Relaxed structures: Fm-3m Au(111) on I41/a SrWO4(112)

15 cells of Au(111) on 2 of SrWO4(112), with [13-4] along [1-31]; the film is strained by +1.2% and −3.0% in the plane and +1.3% along its normal. The learned potential PET-MAD placed the film on the substrate, for up to three pairs of terminations. DFT then relaxed up to 6 Å on each side of the interface, with the rest of the substrate held and the rest of the film rigid, and the same atoms of each slab alone.

The interface (Au75O96Sr24W24), relaxed in r2SCAN+rVV10:
219
Lattice="7.0481 7.6455 0 -7.0481 7.6455 0 0 0 44.8" pbc="T T F"
O 0.412 5.952 6.923
O 0.412 13.598 6.923
O -2.779 6.238 7.798
O 4.269 6.238 7.798
O -4.962 8.1 8.01
O 2.086 8.1 8.01
O -2.331 9.173 8.235
O 4.717 9.173 8.235
W 0.207 5.671 8.603
W -3.341 7.712 8.595
W 3.707 7.712 8.595
W 0.207 13.316 8.603
Sr 0.126 1.768 8.718
Sr -3.214 3.918 8.676
O -0.773 4.153 8.748
Sr 0.127 9.414 8.718
Sr -3.214 11.564 8.676
O -0.773 11.798 8.748
O 1.817 5.256 9.297
O 1.817 12.901 9.297
O -0.472 7.141 9.424
O 6.576 7.141 9.424
O -4.746 10.003 10.075
O 2.302 10.003 10.075
O -3.366 7.384 10.371
O 3.682 7.384 10.371
O -0.637 2.35 11.015
O -0.637 9.995 11.015
O -2.836 4.211 11.141
O -2.836 11.857 11.141
O -0.219 5.242 11.589
O -0.219 12.888 11.589
W -1.243 3.809 11.842
Sr -4.769 5.761 11.799
Sr 2.279 5.761 11.799
Sr -1.26 7.618 11.822
Sr 5.789 7.618 11.822
W -4.762 9.58 11.81
W 2.286 9.58 11.81
W -1.243 11.454 11.842
O -5.783 8.132 12.032
O 1.265 8.132 12.032
O -3.151 9.247 12.507
O 3.897 9.247 12.507
O 1.638 3.361 12.665
O 1.638 11.006 12.665
O -2.652 6.084 13.293
O 4.396 6.084 13.293
O -1.29 3.473 13.589
O -1.29 11.118 13.589
O -5.58 6.196 14.216
O 1.468 6.196 14.216
O -0.788 7.996 14.365
O 6.26 7.996 14.365
O -5.2 9.095 14.805
O 1.848 9.095 14.805
Sr 0.828 3.823 15.047
W -2.696 5.734 15.047
W 4.352 5.734 15.047
W -6.22 7.646 15.047
W 0.828 7.646 15.047
Sr -2.696 9.557 15.047
Sr 4.352 9.557 15.047
Sr 0.828 11.468 15.047
O -3.716 4.285 15.289
O 3.332 4.285 15.289
O -1.08 5.384 15.728
O -1.08 13.03 15.728
O -3.337 7.183 15.877
O 3.711 7.183 15.877
O -0.578 2.262 16.505
O -0.578 9.907 16.505
O -6.265 7.295 16.8
O 0.783 7.295 16.8
O -3.506 10.019 17.428
O 3.542 10.019 17.428
O 1.285 4.173 17.577
O 1.285 11.818 17.577
O -3.126 5.272 18.016
O 3.922 5.272 18.016
W -0.623 1.911 18.258
W 2.901 3.823 18.258
Sr -0.623 5.734 18.258
Sr -4.147 7.646 18.258
Sr 2.901 7.646 18.258
W -0.623 9.557 18.258
W 2.901 11.468 18.258
Sr -0.623 13.38 18.258
O -1.643 8.108 18.5
O 5.405 8.108 18.5
O 0.994 1.561 18.94
O 0.994 9.207 18.94
O -1.263 3.361 19.088
O -1.263 11.006 19.088
O -5.553 6.084 19.716
O 1.495 6.084 19.716
O 2.857 3.473 20.012
O 2.857 11.118 20.012
O -1.422 6.213 20.657
O 5.631 6.211 20.656
O 3.355 7.947 20.791
O -3.694 7.957 20.797
O -1.066 1.441 21.229
O -1.068 9.088 21.226
Sr 1.462 1.922 21.442
Sr 1.461 9.559 21.431
Sr -2.085 3.831 21.456
W 1.458 5.771 21.478
W -2.079 7.643 21.501
W 4.97 7.641 21.498
Sr -2.082 11.476 21.465
W 1.456 13.42 21.479
O 0.437 4.328 21.769
O 0.437 11.977 21.775
O -3.985 5.406 22.165
O 3.062 5.398 22.169
O -6.221 7.232 22.291
O 0.826 7.225 22.293
O 3.592 9.849 22.848
O -3.448 9.856 22.875
O 4.957 7.26 23.247
O -2.09 7.273 23.253
O 0.663 10.016 23.736
O 0.676 2.384 23.765
O -1.593 4.337 23.909
O -1.586 11.969 23.94
O 1.04 5.399 24.427
O 1.044 13.048 24.422
W 0.04 3.902 24.505
W 0.061 11.536 24.498
W -3.5 9.527 24.64
W 3.554 9.529 24.616
Sr 0.071 0.134 24.678
Sr -3.571 5.704 24.709
Sr 3.477 5.705 24.716
Sr 0.078 7.784 24.688
O -4.518 8.078 24.968
O 2.546 8.074 24.957
O 5.18 9.222 25.23
O -1.891 9.188 25.287
O 2.925 3.345 25.433
O 2.912 10.99 25.395
O -0.158 3.583 26.202
O -0.091 11.172 26.189
Au 4.824 6.535 28.034
Au -3.612 6.509 28.095
Au -0.813 6.545 28.075
Au 2.02 6.537 28.083
Au 0.619 14.19 28.098
Au -0.818 1.375 28.186
Au -2.229 3.984 28.227
Au 3.43 3.981 28.161
Au -5.037 9.042 28.179
Au 0.632 9.018 28.205
Au -2.216 9.053 28.16
Au 3.431 9.067 28.174
Au 2.025 11.625 28.219
Au 0.654 4.008 28.307
Au -0.845 11.668 28.297
Au 0.602 2.308 30.6
Au -3.623 4.887 30.614
Au -0.813 4.892 30.604
Au 2.017 4.878 30.598
Au -5.029 7.411 30.588
Au -2.212 7.419 30.578
Au 0.606 7.402 30.597
Au 3.427 7.408 30.579
Au 6.24 7.404 30.591
Au -3.62 9.963 30.572
Au -0.801 9.956 30.592
Au 2.016 9.964 30.597
Au 4.839 9.961 30.59
Au -2.214 12.527 30.595
Au 0.616 12.533 30.599
Au 0.606 0.685 32.972
Au -0.803 3.233 32.972
Au 2.016 3.233 32.972
Au -5.032 5.782 32.972
Au -2.213 5.782 32.972
Au 0.606 5.782 32.972
Au 3.425 5.782 32.972
Au -3.623 8.33 32.972
Au -0.803 8.33 32.972
Au 2.016 8.33 32.972
Au 4.835 8.33 32.972
Au -2.213 10.879 32.972
Au 0.606 10.879 32.972
Au 3.425 10.879 32.972
Au -0.803 13.427 32.972
Au -0.802 1.539 35.375
Au -2.212 4.087 35.375
Au 0.608 4.087 35.375
Au 3.427 4.087 35.375
Au -3.621 6.636 35.375
Au -0.802 6.636 35.375
Au 2.017 6.636 35.375
Au 4.836 6.636 35.375
Au -5.031 9.184 35.375
Au -2.212 9.184 35.375
Au 0.608 9.184 35.375
Au 3.427 9.184 35.375
Au -0.802 11.733 35.375
Au 2.017 11.733 35.375
Au 0.608 14.281 35.375
Au -2.21 2.4 37.841
Au 0.61 2.4 37.841
Au -3.619 4.949 37.841
Au -0.8 4.949 37.841
Au 2.019 4.949 37.841
Au -5.029 7.497 37.841
Au -2.21 7.497 37.841
Au 0.61 7.497 37.841
Au 3.429 7.497 37.841
Au 6.248 7.497 37.841
Au -3.619 10.046 37.841
Au -0.8 10.046 37.841
Au 2.019 10.046 37.841
Au -2.21 12.594 37.841
Au 0.61 12.594 37.841

The strained slab of Fm-3m Au(111) alone (Au75), relaxed in r2SCAN+rVV10:
75
Lattice="7.0481 7.6455 0 -7.0481 7.6455 0 0 0 23.04" pbc="T T F"
Au -0.807 1.399 6.727
Au -2.216 3.947 6.726
Au 0.603 3.947 6.726
Au 3.422 3.947 6.726
Au -3.626 6.495 6.726
Au -0.807 6.495 6.727
Au 2.013 6.495 6.727
Au 4.832 6.496 6.727
Au -5.035 9.044 6.726
Au -2.216 9.044 6.726
Au 0.603 9.044 6.727
Au 3.422 9.044 6.727
Au -0.807 11.592 6.726
Au 2.013 11.592 6.726
Au 0.603 14.141 6.726
Au 0.601 2.293 9.148
Au -3.628 4.842 9.148
Au -0.808 4.841 9.148
Au 2.011 4.841 9.149
Au -5.037 7.39 9.148
Au -2.218 7.39 9.148
Au 0.601 7.39 9.148
Au 3.42 7.39 9.149
Au 6.239 7.39 9.148
Au -3.628 9.938 9.148
Au -0.808 9.938 9.148
Au 2.011 9.939 9.149
Au 4.83 9.938 9.148
Au -2.218 12.486 9.148
Au 0.601 12.487 9.148
Au -0.809 3.191 11.523
Au 2.01 3.191 11.523
Au -5.038 5.739 11.523
Au -2.219 5.739 11.523
Au 0.601 5.739 11.523
Au 3.42 5.739 11.523
Au -6.447 8.288 11.523
Au -3.628 8.288 11.523
Au -0.809 8.288 11.523
Au 2.01 8.288 11.523
Au 4.83 8.288 11.523
Au -2.219 10.836 11.523
Au 0.601 10.836 11.523
Au 3.42 10.836 11.523
Au -0.809 13.385 11.523
Au -0.807 1.496 13.926
Au -2.217 4.045 13.926
Au 0.602 4.045 13.926
Au 3.421 4.045 13.926
Au -3.627 6.593 13.926
Au -0.807 6.593 13.926
Au 2.012 6.593 13.926
Au 4.831 6.593 13.926
Au -5.036 9.142 13.926
Au -2.217 9.142 13.926
Au 0.602 9.142 13.926
Au 3.421 9.142 13.926
Au -0.807 11.69 13.926
Au 2.012 11.69 13.926
Au 0.602 14.239 13.926
Au 0.604 2.358 16.392
Au -3.625 4.906 16.392
Au -0.805 4.906 16.392
Au 2.014 4.906 16.392
Au -5.034 7.455 16.392
Au -2.215 7.455 16.392
Au 0.604 7.455 16.392
Au 3.423 7.455 16.392
Au 6.243 7.455 16.392
Au -3.625 10.003 16.392
Au -0.805 10.003 16.392
Au 2.014 10.003 16.392
Au 4.833 10.003 16.392
Au -2.215 12.552 16.392
Au 0.604 12.552 16.392
